Relaxed structures: I41md NbAs(001) on Pbca ZnSb(100)

5 cells of NbAs(001) on 1 of ZnSb(100), with [120] along [010]; the film is strained by +4.9% and −0.4% in the plane and −1.8% along its normal. The learned potential PET-MAD placed the film on the substrate, for up to three pairs of terminations. DFT then relaxed up to 6 Å on each side of the interface, with the rest of the substrate held and the rest of the film rigid, and the same atoms of each slab alone.

The interface (20 As, 20 Nb, 32 Sb and 32 Zn atoms), relaxed in r2SCAN+rVV10:
104
Lattice="7.6915 0 0 0 8.0971 0 0 0 48" pbc="T T F"
Sb 7.013 0.849 6.787
Sb 4.516 4.879 6.779
Zn 0.891 2.4 8.105
Zn 2.954 6.443 8.099
Zn 5.024 1.188 8.446
Zn 6.511 5.238 8.435
Sb 3.299 3.208 8.742
Sb 0.543 7.261 8.736
Sb 7.036 3.211 10.173
Sb 4.499 7.255 10.174
Zn 0.803 1.007 10.835
Zn 3.041 5.053 10.837
Zn 4.645 3.007 11.291
Zn 6.894 7.056 11.287
Sb 3.206 0.886 11.947
Sb 0.639 4.934 11.947
Sb 7.052 0.886 13.281
Sb 4.485 4.934 13.281
Zn 0.808 3.025 13.922
Zn 3.038 7.073 13.922
Zn 4.654 1.024 14.404
Zn 6.884 5.072 14.404
Sb 3.206 3.163 15.044
Sb 0.639 7.211 15.044
Sb 7.052 3.163 16.378
Sb 4.485 7.211 16.378
Zn 0.808 1.024 17.019
Zn 3.038 5.072 17.019
Zn 4.654 3.025 17.501
Zn 6.884 7.073 17.501
Sb 3.206 0.886 18.141
Sb 0.639 4.934 18.141
Sb 7.052 0.886 19.476
Sb 4.485 4.934 19.476
Zn 0.808 3.025 20.116
Zn 3.038 7.073 20.116
Zn 4.654 1.024 20.598
Zn 6.884 5.072 20.598
Sb 3.206 3.163 21.238
Sb 0.639 7.211 21.238
Sb 7.052 3.163 22.573
Sb 4.485 7.211 22.573
Zn 0.808 1.024 23.213
Zn 3.038 5.072 23.213
Zn 4.654 3.025 23.695
Zn 6.884 7.073 23.695
Sb 3.206 0.886 24.335
Sb 0.639 4.934 24.335
Sb 6.939 0.961 25.568
Sb 4.442 4.894 25.688
Zn 0.859 2.997 26.255
Zn 3.154 7.14 26.315
Zn 6.786 5.084 26.773
Zn 4.862 0.94 27.209
Sb 0.661 7.131 27.231
Sb 3.24 3.017 27.406
Zn 7.453 1.346 28.362
Sb 6.811 3.982 29.347
Sb 4.338 7.2 29.332
Zn 4.063 4.185 29.645
Zn 5.386 1.603 29.715
Sb 1.69 5.534 29.724
Zn 7.045 7.169 29.73
Sb 1.793 1.508 30.105
Nb 5.576 5.567 31.63
Nb 3.962 0.714 31.815
Nb 7.181 2.265 31.786
Nb 2.472 3.845 31.911
Nb 0.989 7.226 31.909
As 4.827 3.118 32.653
As 0.156 4.742 32.7
As 3.299 6.337 32.694
As 6.331 7.979 32.661
As 1.723 1.492 32.914
Nb 5.587 1.495 34.615
Nb 4.043 4.723 34.622
Nb 7.118 6.357 34.618
Nb 0.942 3.153 34.687
Nb 2.53 7.928 34.691
As 0.193 0.676 35.595
As 3.283 2.303 35.592
As 6.328 3.931 35.588
As 1.735 5.538 35.589
As 4.833 7.151 35.588
Nb 1.737 1.488 37.542
Nb 4.814 3.107 37.542
Nb 0.199 4.726 37.542
Nb 3.276 6.346 37.542
Nb 6.352 7.965 37.542
As 4.045 0.676 38.477
As 7.121 2.296 38.477
As 2.506 3.915 38.477
As 5.583 5.534 38.477
As 0.968 7.154 38.477
Nb 0.197 0.676 40.443
Nb 3.274 2.295 40.443
Nb 6.35 3.915 40.443
Nb 1.735 5.534 40.443
Nb 4.812 7.153 40.443
As 5.58 1.483 41.362
As 0.965 3.102 41.362
As 4.041 4.722 41.362
As 7.118 6.341 41.362
As 2.503 7.96 41.362

The strained slab of I41md NbAs(001) alone (20 As and 20 Nb atoms), relaxed in r2SCAN+rVV10:
40
Lattice="7.6915 0 0 0 8.0971 0 0 0 22.4" pbc="T T F"
Nb 4.135 0.523 6.56
Nb 7.212 2.142 6.56
Nb 2.597 3.76 6.56
Nb 5.673 5.38 6.559
Nb 1.058 7 6.559
As 1.828 1.332 6.978
As 4.904 2.952 6.976
As 0.29 4.571 6.979
As 3.366 6.19 6.98
As 6.443 7.809 6.978
Nb 5.685 1.338 9.017
Nb 1.07 2.957 9.017
Nb 4.147 4.577 9.017
Nb 7.223 6.196 9.017
Nb 2.608 7.816 9.017
As 0.299 0.527 9.994
As 3.376 2.146 9.994
As 6.453 3.766 9.994
As 1.838 5.385 9.994
As 4.915 7.004 9.994
Nb 1.838 1.338 11.95
Nb 4.915 2.957 11.95
Nb 0.3 4.577 11.95
Nb 3.376 6.196 11.95
Nb 6.453 7.816 11.95
As 4.146 0.526 12.885
As 7.222 2.146 12.885
As 2.607 3.765 12.885
As 5.684 5.384 12.885
As 1.069 7.004 12.885
Nb 0.298 0.526 14.851
Nb 3.374 2.145 14.851
Nb 6.451 3.765 14.851
Nb 1.836 5.384 14.851
Nb 4.913 7.003 14.851
As 5.68 1.333 15.77
As 1.065 2.952 15.77
As 4.142 4.572 15.77
As 7.219 6.191 15.77
As 2.604 7.811 15.77
